Relaxed point defects in GaIn4Na5Mg10Te20 (Pmn21)

Each is one defect in a periodic cell, named by the atoms that it adds and removes. Nearby atoms may have rearranged, and its site needn't be the most stable one. Unless it was free, the lattice is the bulk crystal's, which may come from another functional.

One interstitial Ga atom (Ga5In16Mg40Na20Te80, charge +1), relaxed in r2SCAN+rVV10:
161
Lattice="0 7.8857 -7.5256 0 7.8857 7.5256 47.4054 0 0" pbc="T T T"
Te 23.703 6.272 -4.927
Te 7.182 10.524 -4.787
Te 11.721 10.527 -4.787
Te 21.272 10.536 -4.76
Te 26.143 10.539 -4.755
Te 45.285 10.557 -4.75
Te 4.72 6.285 -4.705
Te 14.213 6.283 -4.693
Te 33.168 6.289 -4.715
Te 42.7 6.286 -4.728
Te 16.732 10.533 -4.722
Te 30.688 10.534 -4.743
Te 35.679 10.543 -4.738
Te 40.243 10.528 -4.724
Te 2.114 10.562 -4.729
Te 18.995 6.573 -4.515
Te 28.409 6.579 -4.517
Te 37.935 6.592 -4.52
Te -0.001 6.806 -4.527
Te 9.466 6.562 -4.424
Mg 16.663 5.245 -3.769
Mg 21.387 5.25 -3.778
Mg 30.766 5.243 -3.75
Mg 40.273 5.248 -3.77
Mg 2.243 5.301 -3.794
Mg 26.06 5.252 -3.791
Mg 35.578 5.255 -3.757
Mg 45.11 5.298 -3.769
Na 14.275 9.144 -3.782
Na 23.728 9.063 -3.799
Na 4.589 9.157 -3.793
Na 33.181 9.151 -3.791
Na 42.757 9.157 -3.799
In 19.03 9.265 -3.753
In 28.42 9.274 -3.756
Ga 47.38 9.347 -3.787
Mg 7.089 5.229 -3.705
Mg 11.84 5.233 -3.695
In 9.451 9.255 -3.72
In 37.947 9.284 -3.744
Te 47.374 1.614 -1.162
Te 47.389 9.485 -1.157
Te 19.033 1.595 -0.97
Te 28.411 1.6 -0.966
Te 37.934 1.598 -0.954
Te 2.461 5.232 -0.998
Te 16.51 5.238 -0.973
Te 21.577 5.217 -0.982
Te 25.821 5.214 -0.988
Te 30.866 5.247 -0.964
Te 35.43 5.231 -0.974
Te 40.418 5.238 -0.982
Te 44.964 5.241 -0.988
Te 19.017 9.472 -0.965
Te 28.41 9.485 -0.966
Te 37.937 9.483 -0.952
Te 9.467 9.744 -0.983
Te 2.418 13.082 -0.974
Te 21.583 13.099 -0.986
Te 25.825 13.099 -0.987
Te 30.866 13.132 -0.963
Te 35.43 13.117 -0.974
Te 40.417 13.124 -0.982
Te 44.964 13.125 -0.991
Te 9.469 1.596 -0.939
Te 7.035 5.223 -0.894
Te 11.92 5.213 -0.884
Te 16.556 13.093 -0.942
Te 6.986 13.162 -0.946
Te 11.968 13.161 -0.945
Te 23.723 1.072 -0.771
Te 14.352 1.247 -0.788
Te 4.592 1.262 -0.787
Te 33.17 1.296 -0.757
Te 42.678 1.304 -0.754
Te 23.715 8.962 -0.77
Te 33.17 9.181 -0.757
Te 42.688 9.195 -0.76
Te 4.717 9.174 -0.747
Te 14.225 9.161 -0.745
Na 9.477 6.928 -0.18
Mg 6.91 2.539 -0.093
Mg 12.036 2.527 -0.089
Mg 2.253 2.649 0.007
Mg 16.68 2.649 0.028
Mg 21.486 2.589 -0.026
Mg 25.995 2.591 -0.011
Mg 30.825 2.641 -0.004
Mg 35.517 2.634 0.002
Mg 40.321 2.646 0.018
Mg 45.013 2.639 -0.03
Ga 23.714 6.419 -0.033
In 4.693 6.484 0.044
In 33.153 6.49 0.019
In 42.678 6.503 0.005
Na 19.079 6.605 -0.038
Na 28.343 6.613 -0.036
Na 37.917 6.622 -0.026
Na 47.386 6.698 -0.034
Mg 2.303 10.48 -0.011
Mg 16.629 10.483 0.01
Mg 21.472 10.474 -0.027
Mg 25.992 10.475 -0.013
Mg 30.824 10.526 -0.004
Mg 35.517 10.519 0.001
Mg 40.326 10.531 0.016
Mg 45.029 10.524 -0.032
Mg 6.989 10.568 0.047
Mg 11.952 10.563 0.038
In 14.296 14.341 0.037
Ga 23.717 14.301 -0.032
In 4.659 14.351 0.024
In 33.154 14.375 0.019
In 42.678 14.382 0.008
Na 19.105 14.501 -0.035
Na 28.344 14.499 -0.035
Na 37.917 14.509 -0.026
Na 47.375 14.596 -0.035
In 14.263 6.473 0.058
Na 9.474 14.502 0.065
Ga 9.467 4.088 1.096
Te 23.706 6.27 2.598
Te 4.688 6.254 2.825
Te 14.248 6.255 2.839
Te 33.168 6.288 2.811
Te 42.697 6.285 2.795
Te 7.143 10.512 2.838
Te 11.748 10.526 2.827
Te 16.729 10.533 2.786
Te 21.277 10.538 2.764
Te 26.142 10.538 2.77
Te 30.688 10.534 2.782
Te 35.677 10.544 2.787
Te 40.242 10.527 2.8
Te 2.113 10.559 2.781
Te 45.275 10.563 2.771
Te 9.466 6.558 2.956
Te 19.004 6.58 3.007
Te 28.41 6.581 3.007
Te 37.934 6.593 3.006
Te 47.392 6.815 2.998
Mg 21.39 5.25 3.745
Mg 26.062 5.252 3.735
Na 4.578 9.129 3.694
Na 14.283 9.119 3.699
Na 23.729 9.06 3.726
Na 33.181 9.151 3.735
Na 42.754 9.155 3.73
Ga 47.375 9.361 3.73
Mg 16.699 5.238 3.792
Mg 30.766 5.243 3.776
Mg 40.271 5.248 3.756
Mg 2.207 5.297 3.763
Mg 7.069 5.251 3.806
Mg 11.861 5.255 3.808
Mg 35.579 5.254 3.768
Mg 45.105 5.297 3.754
In 9.451 9.288 3.771
In 19.028 9.276 3.765
In 28.419 9.275 3.769
In 37.946 9.285 3.78

One interstitial In atom (Ga4In17Mg40Na20Te80, charge +1), relaxed in r2SCAN+rVV10:
161
Lattice="0 7.8857 -7.5256 0 7.8857 7.5256 47.4054 0 0" pbc="T T T"
Te 23.696 6.287 -4.908
Te 16.668 10.492 -4.759
Te 2.103 10.562 -4.756
Te 45.271 10.561 -4.757
Te 4.681 6.29 -4.739
Te 14.214 6.318 -4.72
Te 33.173 6.289 -4.718
Te 42.696 6.288 -4.735
Te 7.133 10.534 -4.731
Te 11.695 10.545 -4.745
Te 21.33 10.478 -4.738
Te 26.166 10.548 -4.741
Te 30.707 10.537 -4.734
Te 35.684 10.546 -4.739
Te 40.241 10.529 -4.73
Te 9.437 6.592 -4.523
Te 28.41 6.576 -4.51
Te 37.94 6.595 -4.525
Te 47.387 6.813 -4.54
Te 18.987 6.562 -4.38
Mg 7.063 5.249 -3.759
Mg 40.293 5.249 -3.767
Mg 2.233 5.301 -3.795
Mg 11.772 5.271 -3.781
Mg 26.068 5.257 -3.792
Mg 35.604 5.256 -3.767
Mg 45.122 5.298 -3.784
Na 33.218 9.145 -3.793
Na 4.587 9.158 -3.803
Na 42.767 9.157 -3.801
In 9.398 9.285 -3.755
Ga 47.383 9.356 -3.801
Mg 30.791 5.248 -3.741
Mg 16.575 5.259 -3.723
Mg 21.398 5.254 -3.735
Na 23.834 9.031 -3.705
Na 14.114 9.148 -3.715
In 18.994 9.268 -3.719
In 28.454 9.272 -3.749
In 37.964 9.284 -3.746
Te 47.387 1.61 -1.17
Te 47.39 9.496 -1.169
Te 9.416 1.593 -0.957
Te 28.443 1.603 -0.959
Te 37.943 1.596 -0.958
Te 2.417 5.232 -1.007
Te 6.961 5.234 -0.979
Te 11.962 5.243 -0.988
Te 25.795 5.22 -0.981
Te 35.43 5.23 -0.98
Te 40.417 5.238 -0.984
Te 44.957 5.235 -1.001
Te 30.866 5.255 -0.958
Te 9.436 9.475 -0.964
Te 28.417 9.48 -0.958
Te 37.941 9.483 -0.955
Te 18.992 9.789 -0.983
Te 2.416 13.116 -1.005
Te 6.961 13.122 -0.983
Te 11.929 13.086 -0.97
Te 25.832 13.064 -0.955
Te 30.863 13.138 -0.961
Te 35.429 13.116 -0.98
Te 40.416 13.124 -0.984
Te 44.957 13.121 -1
Te 18.997 1.579 -0.937
Te 16.52 5.236 -0.913
Te 21.555 5.205 -0.911
Te 16.517 13.191 -0.938
Te 21.566 13.16 -0.941
Te 23.82 1.052 -0.803
Te 4.674 1.303 -0.764
Te 14.103 1.27 -0.837
Te 33.185 1.297 -0.759
Te 42.691 1.306 -0.763
Te 4.682 9.191 -0.763
Te 33.179 9.187 -0.761
Te 42.69 9.192 -0.764
Te 23.689 8.957 -0.696
Te 14.223 9.183 -0.695
Na 19.049 6.939 -0.278
Mg 16.413 2.534 -0.097
Mg 21.591 2.487 -0.075
Mg 2.305 2.635 -0.026
Mg 6.994 2.642 0.004
Mg 26.06 2.61 0.009
Mg 35.548 2.634 0.006
Mg 40.349 2.645 0.007
Mg 45.045 2.636 -0.032
Mg 11.78 2.653 0.005
Mg 30.869 2.651 -0.001
Ga 23.718 6.411 0.036
In 4.669 6.497 -0.001
In 33.174 6.496 0.017
In 42.69 6.499 0.001
Na 9.429 6.617 -0.035
Na 28.35 6.608 -0.034
Na 37.935 6.621 -0.032
Na 47.381 6.707 -0.039
Mg 26.018 10.446 0.028
Mg 2.308 10.518 -0.025
Mg 7.011 10.527 -0.005
Mg 11.809 10.497 0.03
Mg 21.498 10.539 0.035
Mg 30.849 10.531 -0.009
Mg 35.544 10.521 0.006
Mg 40.348 10.531 0.007
Mg 45.046 10.521 -0.033
Mg 16.506 10.593 0.043
Ga 23.744 14.297 -0.018
In 4.669 14.38 -0.003
In 14.171 14.371 0.007
In 33.17 14.376 0.016
In 42.69 14.384 0.001
Na 9.421 14.509 -0.031
Na 28.358 14.505 -0.032
Na 37.934 14.508 -0.032
Na 47.38 14.594 -0.039
In 14.192 6.483 0.065
Na 19.046 14.474 0.102
In 19.008 4.11 1.087
Te 23.709 6.226 2.653
Te 14.202 6.245 2.842
Te 4.679 6.29 2.788
Te 33.178 6.29 2.808
Te 42.696 6.288 2.79
Te 7.133 10.534 2.788
Te 21.297 10.543 2.823
Te 26.161 10.537 2.803
Te 30.709 10.541 2.782
Te 35.683 10.546 2.786
Te 40.242 10.53 2.795
Te 2.103 10.562 2.771
Te 11.699 10.55 2.804
Te 16.702 10.556 2.825
Te 45.27 10.562 2.768
Te 9.432 6.6 2.998
Te 18.989 6.601 2.959
Te 28.422 6.586 3.013
Te 37.94 6.594 3
Te 47.386 6.814 2.986
Na 14.179 9.132 3.641
Mg 2.231 5.301 3.732
Mg 45.122 5.298 3.742
Na 23.76 9.031 3.688
Na 33.218 9.148 3.736
Na 4.587 9.157 3.725
Na 42.767 9.157 3.725
Ga 47.382 9.357 3.724
Mg 11.733 5.248 3.77
Mg 21.384 5.249 3.796
Mg 26.107 5.249 3.771
Mg 30.795 5.249 3.783
Mg 40.293 5.249 3.759
Mg 7.062 5.253 3.764
Mg 16.596 5.252 3.812
Mg 35.606 5.255 3.76
In 9.395 9.291 3.78
In 18.998 9.321 3.779
In 28.462 9.279 3.779
In 37.965 9.285 3.777

Te in place of one Na atom (Ga4In16Mg40Na19Te81, charge +1), loosely relaxed in r2SCAN+rVV10:
160
Lattice="0 7.8857 -7.5256 0 7.8857 7.5256 47.4054 0 0" pbc="T T T"
Te 23.705 6.272 -4.926
Te 4.699 6.227 -4.762
Te 2.195 10.492 -4.796
Te 21.265 10.54 -4.758
Te 26.141 10.538 -4.758
Te 14.243 6.284 -4.719
Te 33.165 6.286 -4.721
Te 42.701 6.292 -4.718
Te 7.172 10.518 -4.734
Te 11.739 10.545 -4.747
Te 16.719 10.531 -4.74
Te 30.69 10.531 -4.742
Te 35.672 10.543 -4.746
Te 40.233 10.531 -4.71
Te 45.299 10.543 -4.718
Te 9.483 6.589 -4.533
Te 19.001 6.579 -4.518
Te 28.408 6.58 -4.519
Te 37.927 6.589 -4.526
Te 0.068 6.788 -4.472
Ga 0.06 9.336 -3.891
Mg 7.163 5.237 -3.805
Mg 16.661 5.242 -3.757
Mg 30.741 5.242 -3.76
Mg 35.55 5.25 -3.754
Mg 40.248 5.246 -3.795
Mg 11.851 5.252 -3.752
Mg 21.365 5.252 -3.786
Mg 26.038 5.251 -3.785
Mg 45.16 5.381 -3.846
Na 4.715 9.085 -3.807
Na 14.239 9.144 -3.796
Na 23.698 9.066 -3.796
Na 33.163 9.145 -3.795
Na 42.73 9.161 -3.82
In 9.486 9.281 -3.758
In 19.001 9.274 -3.757
In 28.402 9.275 -3.758
In 37.918 9.28 -3.746
Mg 2.36 5.287 -3.625
Te 0.038 9.733 -1.211
Te 0.048 1.582 -1.138
Te 2.388 13.099 -1.064
Te 9.488 1.586 -0.961
Te 19.004 1.602 -0.967
Te 28.407 1.602 -0.967
Te 37.946 1.599 -0.957
Te 6.991 5.202 -1.017
Te 11.97 5.235 -0.971
Te 16.54 5.241 -0.968
Te 21.582 5.217 -0.985
Te 25.828 5.217 -0.986
Te 30.863 5.241 -0.969
Te 35.425 5.227 -0.975
Te 40.354 5.202 -0.993
Te 44.806 5.263 -0.979
Te 9.491 9.479 -0.967
Te 19.004 9.487 -0.967
Te 28.405 9.488 -0.968
Te 37.934 9.497 -0.955
Te 6.955 13.112 -0.985
Te 11.973 13.121 -0.968
Te 16.539 13.128 -0.968
Te 21.582 13.103 -0.985
Te 25.828 13.103 -0.985
Te 30.867 13.129 -0.97
Te 35.427 13.113 -0.976
Te 40.435 13.183 -0.958
Te 2.337 5.342 -0.867
Te 44.987 13.073 -0.93
Te 23.705 1.078 -0.764
Te 4.725 1.298 -0.769
Te 14.247 1.295 -0.763
Te 33.171 1.295 -0.76
Te 23.705 8.964 -0.764
Te 4.769 9.164 -0.771
Te 14.248 9.178 -0.764
Te 33.163 9.177 -0.763
Te 42.643 9.219 -0.77
Te 42.754 1.358 -0.714
Mg 2.427 2.703 -0.099
Mg 7.111 2.62 0.009
Mg 11.917 2.635 -0.009
Mg 16.605 2.638 0.003
Mg 21.44 2.591 -0.019
Mg 25.964 2.592 -0.02
Mg 30.801 2.637 0.002
Mg 35.5 2.63 -0.009
Mg 40.321 2.618 0.041
Mg 45.143 2.586 0.025
In 4.737 6.449 -0.028
Ga 23.703 6.418 -0.032
In 14.265 6.487 0.014
In 33.131 6.486 0.014
Na 9.485 6.618 -0.032
Na 19.073 6.614 -0.037
Na 28.329 6.615 -0.036
Na 37.869 6.641 -0.021
Mg 2.514 10.529 0.019
Mg 7.123 10.52 0.018
Mg 11.921 10.52 -0.008
Mg 16.606 10.524 0.002
Mg 21.44 10.477 -0.018
Mg 25.963 10.477 -0.02
Mg 30.798 10.524 0.002
Mg 35.485 10.517 -0.008
Mg 40.283 10.584 0.022
Ga 23.703 14.304 -0.032
In 4.683 14.367 -0.03
In 14.267 14.376 0.017
In 33.135 14.375 0.014
In 42.723 14.408 0.009
Na 9.482 14.499 -0.041
Na 19.073 14.5 -0.036
Na 28.33 14.5 -0.036
Na 37.88 14.519 -0.032
Na 0.018 14.566 0.024
In 42.484 6.57 0.066
Mg 44.997 10.432 0.074
Te 46.548 7.276 0.272
Te 23.705 6.272 2.599
Te 4.764 6.312 2.772
Te 14.246 6.288 2.805
Te 33.165 6.286 2.804
Te 42.683 6.283 2.831
Te 7.18 10.514 2.794
Te 11.735 10.544 2.78
Te 16.719 10.532 2.785
Te 21.265 10.538 2.769
Te 26.142 10.538 2.768
Te 30.69 10.532 2.784
Te 35.673 10.54 2.781
Te 40.241 10.52 2.801
Te 2.123 10.576 2.809
Te 45.227 10.589 2.868
Te 9.486 6.579 3.002
Te 19.001 6.579 3.007
Te 28.408 6.579 3.007
Te 37.93 6.588 3.006
Te 47.399 6.814 3.106
Mg 2.424 5.213 3.665
Mg 21.365 5.253 3.74
Mg 26.038 5.251 3.742
Na 14.24 9.147 3.73
Na 23.699 9.066 3.729
Na 33.161 9.144 3.733
Na 4.683 9.159 3.723
Mg 7.169 5.233 3.753
Mg 16.662 5.242 3.768
Mg 30.742 5.241 3.765
Mg 40.234 5.244 3.781
Mg 11.859 5.251 3.776
Mg 35.549 5.252 3.772
Mg 45.063 5.256 3.822
Na 42.71 9.144 3.782
In 9.487 9.272 3.775
In 19.001 9.274 3.77
In 28.403 9.274 3.769
In 37.923 9.282 3.778
Ga 47.389 9.46 3.772

Te in place of one Na atom (Ga4In16Mg40Na19Te81, charge -1), relaxed in r2SCAN+rVV10:
160
Lattice="0 7.8857 -7.5256 0 7.8857 7.5256 47.4054 0 0" pbc="T T T"
Te 23.507 6.087 -4.903
Te 18.872 6.789 -4.775
Te 16.699 10.615 -4.816
Te 21.232 10.61 -4.813
Te 4.708 6.284 -4.709
Te 14.247 6.291 -4.737
Te 33.147 6.297 -4.691
Te 42.695 6.28 -4.717
Te 7.171 10.529 -4.702
Te 11.742 10.55 -4.727
Te 35.654 10.537 -4.721
Te 40.227 10.52 -4.714
Te 2.119 10.559 -4.725
Te 26.02 10.563 -4.7
Te 30.631 10.562 -4.714
Te 45.281 10.556 -4.729
Te 9.478 6.598 -4.48
Te 28.333 6.634 -4.494
Te 37.921 6.584 -4.506
Te 0 6.807 -4.502
Na 23.563 8.931 -3.901
Mg 40.274 5.246 -3.758
Mg 2.285 5.302 -3.755
Mg 11.871 5.258 -3.758
Mg 16.723 5.327 -3.781
Mg 30.673 5.289 -3.772
Mg 45.136 5.3 -3.764
Na 4.653 9.156 -3.785
Na 14.293 9.156 -3.82
Na 33.118 9.168 -3.779
Na 42.763 9.157 -3.794
Ga 0.002 9.356 -3.772
Mg 7.143 5.256 -3.74
Mg 20.932 5.28 -3.662
Mg 25.924 5.325 -3.686
Mg 35.549 5.254 -3.74
In 9.485 9.297 -3.722
In 28.309 9.33 -3.742
In 37.926 9.28 -3.735
In 18.963 9.404 -3.734
Te 22.685 4.805 -1.251
Te 21.675 12.958 -1.158
Te 0 1.633 -1.139
Te 0 9.513 -1.138
Te 16.462 13.005 -1.1
Te 18.842 1.117 -1.017
Te 2.45 5.249 -0.968
Te 12.044 5.198 -0.983
Te 16.636 5.245 -0.991
Te 19.911 5.196 -0.973
Te 40.415 5.245 -0.966
Te 44.967 5.244 -0.972
Te 30.892 5.253 -0.979
Te 35.455 5.253 -0.954
Te 18.988 9.211 -0.964
Te 28.354 9.612 -0.954
Te 2.44 13.136 -0.966
Te 6.999 13.136 -0.959
Te 11.977 13.122 -0.964
Te 35.43 13.139 -0.953
Te 40.417 13.128 -0.965
Te 44.969 13.131 -0.975
Te 9.477 1.607 -0.942
Te 28.306 1.644 -0.907
Te 37.914 1.613 -0.94
Te 7.011 5.258 -0.944
Te 26.189 5.329 -0.857
Te 9.482 9.485 -0.929
Te 37.915 9.505 -0.943
Te 25.848 13.205 -0.902
Te 30.883 13.155 -0.94
Te 14.249 1.279 -0.767
Te 23.715 9.027 -0.802
Te 14.263 9.158 -0.786
Te 4.716 1.32 -0.726
Te 33.12 1.335 -0.726
Te 42.689 1.315 -0.738
Te 4.718 9.208 -0.731
Te 33.138 9.2 -0.73
Te 42.689 9.2 -0.738
Te 23.501 1.088 -0.603
Na 19.102 14.045 -0.151
Mg 16.68 2.592 -0.083
Mg 20.965 2.662 -0.07
Mg 2.359 2.645 -0.006
Mg 11.934 2.61 0.006
Mg 35.479 2.649 0.012
Mg 40.323 2.644 0.022
Mg 45.059 2.639 -0.006
Mg 7.095 2.651 0.038
Mg 25.798 2.652 0.013
Mg 30.716 2.66 0.028
In 4.736 6.512 0.028
In 14.344 6.473 0.003
In 33.154 6.497 0.023
In 42.693 6.502 0.018
Na 9.579 6.611 -0.031
Na 0.013 6.715 -0.023
Na 37.928 6.653 -0.002
Mg 16.68 10.439 -0.038
Mg 21.317 10.409 -0.018
Mg 2.359 10.53 -0.008
Mg 7.096 10.536 0.04
Mg 11.946 10.512 -0.016
Mg 35.481 10.534 0.013
Mg 40.325 10.528 0.022
Mg 45.059 10.525 -0.007
Mg 25.891 10.59 0.03
Mg 30.767 10.557 0.039
Ga 23.624 14.31 0.011
In 4.73 14.392 0.025
In 14.307 14.356 -0.003
In 33.148 14.411 0.043
In 42.693 14.387 0.017
Na 9.521 14.521 0.01
Na 28.352 14.543 -0.007
Na 37.919 14.523 -0.017
Na 0.006 14.61 -0.015
Ga 24.036 6.589 0.095
Na 28.572 6.826 0.113
Te 18.952 6.64 2.639
Te 23.715 6.446 2.682
Te 16.731 10.623 2.745
Te 4.707 6.286 2.819
Te 33.157 6.297 2.818
Te 42.695 6.279 2.809
Te 14.235 6.357 2.796
Te 7.162 10.532 2.826
Te 11.728 10.549 2.777
Te 35.65 10.534 2.806
Te 40.229 10.52 2.811
Te 2.119 10.559 2.799
Te 21.148 10.601 2.776
Te 26.078 10.598 2.839
Te 30.626 10.554 2.823
Te 45.28 10.558 2.796
Te 9.482 6.593 3.014
Te 37.926 6.587 3.031
Te 0 6.807 3.02
Te 28.369 6.6 3.108
Mg 16.717 5.336 3.644
Mg 21.244 5.356 3.584
Na 14.286 9.224 3.722
In 18.934 9.193 3.716
Na 42.764 9.156 3.733
Mg 40.277 5.244 3.77
Mg 2.283 5.303 3.772
Mg 7.148 5.257 3.77
Mg 11.878 5.271 3.78
Mg 25.955 5.274 3.837
Mg 30.721 5.273 3.796
Mg 35.55 5.256 3.787
Mg 45.137 5.3 3.759
Na 4.647 9.156 3.75
Na 33.111 9.164 3.752
In 9.48 9.288 3.789
In 28.319 9.31 3.831
In 37.928 9.285 3.794
Ga 0.002 9.356 3.752
Na 23.574 9.231 3.899

Te in place of one Mg atom (Ga4In16Mg39Na20Te81, charge +2), loosely relaxed in r2SCAN+rVV10:
160
Lattice="0 7.8857 -7.5256 0 7.8857 7.5256 47.4054 0 0" pbc="T T T"
Te 23.684 6.287 -4.92
Te 21.259 10.543 -4.758
Te 4.702 6.278 -4.731
Te 14.24 6.285 -4.721
Te 33.171 6.267 -4.707
Te 42.706 6.289 -4.735
Te 7.16 10.531 -4.723
Te 11.734 10.545 -4.737
Te 16.719 10.537 -4.747
Te 35.697 10.546 -4.716
Te 40.251 10.533 -4.737
Te 2.119 10.558 -4.747
Te 26.114 10.559 -4.74
Te 45.281 10.564 -4.748
Te 28.377 6.53 -4.509
Te 9.469 6.597 -4.522
Te 18.986 6.585 -4.525
Te 37.953 6.592 -4.518
Te 0 6.815 -4.528
Te 30.694 10.487 -4.523
Mg 30.749 5.225 -3.858
Mg 25.959 5.232 -3.771
Mg 35.644 5.247 -3.795
Mg 40.337 5.25 -3.753
Mg 2.268 5.3 -3.776
Mg 7.118 5.258 -3.76
Mg 11.818 5.261 -3.76
Mg 21.312 5.256 -3.796
Mg 45.158 5.3 -3.787
Na 14.221 9.149 -3.792
Na 23.638 9.065 -3.79
Na 4.632 9.159 -3.801
Na 42.804 9.156 -3.8
In 18.973 9.275 -3.758
Ga 0.002 9.36 -3.795
Mg 16.627 5.242 -3.745
Na 33.317 9.094 -3.741
In 28.26 9.188 -3.72
In 9.452 9.293 -3.748
In 38.009 9.281 -3.74
Te 0.002 1.615 -1.166
Te 0 9.501 -1.165
Te 9.468 1.607 -0.957
Te 18.992 1.597 -0.973
Te 28.257 1.61 -1.01
Te 37.994 1.575 -0.974
Te 2.435 5.227 -0.992
Te 6.99 5.234 -0.974
Te 11.976 5.228 -0.974
Te 16.544 5.24 -0.963
Te 21.574 5.215 -0.994
Te 25.803 5.227 -0.985
Te 40.422 5.237 -0.978
Te 44.969 5.235 -0.999
Te 35.421 5.25 -1.001
Te 30.814 5.415 -1.016
Te 9.468 9.492 -0.956
Te 18.996 9.485 -0.97
Te 28.397 9.5 -0.954
Te 37.958 9.483 -0.953
Te 2.434 13.113 -0.991
Te 6.99 13.119 -0.974
Te 11.975 13.113 -0.975
Te 16.545 13.128 -0.963
Te 21.583 13.096 -0.994
Te 25.831 13.125 -0.963
Te 30.839 13.129 -0.955
Te 35.469 13.088 -0.986
Te 40.421 13.127 -0.98
Te 44.972 13.118 -0.998
Te 23.667 1.063 -0.777
Te 33.452 1.165 -0.8
Te 4.706 1.298 -0.758
Te 14.235 1.289 -0.761
Te 42.72 1.301 -0.764
Te 23.68 8.966 -0.772
Te 4.705 9.185 -0.759
Te 14.237 9.175 -0.762
Te 42.709 9.19 -0.765
Te 33.158 9.207 -0.733
Mg 2.349 2.625 -0.02
Mg 7.056 2.631 0.016
Mg 11.883 2.627 0.007
Mg 16.567 2.635 -0.007
Mg 21.379 2.598 -0.007
Mg 25.806 2.637 0.011
Mg 40.414 2.645 -0.003
Mg 45.088 2.638 -0.016
Ga 23.658 6.429 -0.035
In 4.709 6.486 0.004
In 14.249 6.482 0.015
In 33.212 6.527 0.045
In 42.719 6.498 0.003
Na 9.48 6.623 -0.027
Na 19.046 6.617 -0.037
Na 37.975 6.625 -0.03
Na 0.013 6.707 -0.03
Na 28.204 6.659 0.011
Mg 2.348 10.51 -0.02
Mg 7.055 10.517 0.016
Mg 11.884 10.512 0.007
Mg 16.569 10.522 -0.009
Mg 21.388 10.48 -0.003
Mg 25.9 10.489 -0.049
Mg 30.802 10.514 0.015
Mg 35.586 10.491 0.027
Mg 40.399 10.534 -0.006
Mg 45.082 10.521 -0.018
In 33.187 14.208 0.043
Ga 23.668 14.297 -0.021
In 4.709 14.371 0.004
In 14.248 14.367 0.015
In 42.721 14.381 0.002
Na 9.48 14.509 -0.027
Na 19.051 14.501 -0.038
Na 28.306 14.511 -0.019
Na 37.978 14.51 -0.014
Na 0.013 14.593 -0.03
Te 31.055 2.635 0.106
Mg 35.737 2.719 0.064
Te 23.689 6.256 2.592
Te 26.074 10.532 2.748
Te 33.181 6.236 2.815
Te 4.702 6.278 2.795
Te 14.24 6.285 2.805
Te 42.707 6.288 2.791
Te 7.16 10.531 2.802
Te 11.734 10.545 2.789
Te 16.716 10.537 2.777
Te 21.26 10.545 2.773
Te 30.671 10.497 2.803
Te 35.682 10.528 2.804
Te 40.259 10.538 2.785
Te 2.119 10.557 2.778
Te 45.281 10.563 2.775
Te 9.468 6.596 3.003
Te 18.989 6.585 3.002
Te 28.383 6.566 3.025
Te 37.959 6.593 2.994
Te 0 6.815 2.997
Na 33.2 9.125 3.623
Mg 2.267 5.3 3.75
Mg 21.313 5.252 3.73
Mg 45.159 5.301 3.74
Na 23.625 9.031 3.728
Na 14.22 9.149 3.735
Na 4.632 9.159 3.724
Na 42.807 9.155 3.727
In 28.332 9.282 3.695
Ga 0.002 9.36 3.73
Mg 16.627 5.243 3.781
Mg 40.337 5.248 3.77
Mg 7.118 5.258 3.766
Mg 11.818 5.261 3.765
Mg 25.977 5.271 3.783
Mg 35.66 5.258 3.751
Mg 30.754 5.358 3.789
In 9.452 9.293 3.777
In 18.972 9.277 3.765
In 38.01 9.284 3.758
